Relaxed surfaces of ZnCN2 (R-3m)

Miller indices refer to the conventional cell with roughly a = 3.3 Å, c = 14.0 Å. A slab's termination, or an adsorbate's site, needn't be the most stable one. Unless it was free, the lattice is the bulk crystal's, which may come from another functional.

A (01-12) slab (8 C, 16 N and 8 Zn atoms), relaxed in r2SCAN+rVV10 with the first 8 atoms held:
32
Lattice="3.2192 0 0 0 5.0225 0 0 0 32.9769" pbc="T T F"
N 1.61 2.268 14.74
Zn 0 0.896 15.193
C 1.61 3.407 15.193
N 1.61 4.546 15.647
N 0 1.237 17.33
C 0 2.375 17.783
Zn 1.61 4.887 17.783
N 0 3.514 18.237
N 0 0.38 7.07
C 0 1.55 7.399
Zn 1.61 4.141 7.539
N 0 2.736 7.763
N 1.61 4.333 9.637
C 1.61 0.467 10.039
Zn 0 2.968 9.988
N 1.61 1.624 10.439
N 0 3.297 12.166
Zn 1.61 1.941 12.607
C 0 4.439 12.607
N 0 0.562 13.046
N 1.61 0.198 19.931
C 1.61 1.343 20.37
Zn 0 3.842 20.37
N 1.61 2.486 20.811
N 0 4.159 22.538
C 0 0.293 22.938
Zn 1.61 2.815 22.989
N 0 1.449 23.34
N 1.61 3.046 25.214
Zn 0 1.641 25.438
C 1.61 4.232 25.578
N 1.61 0.38 25.907
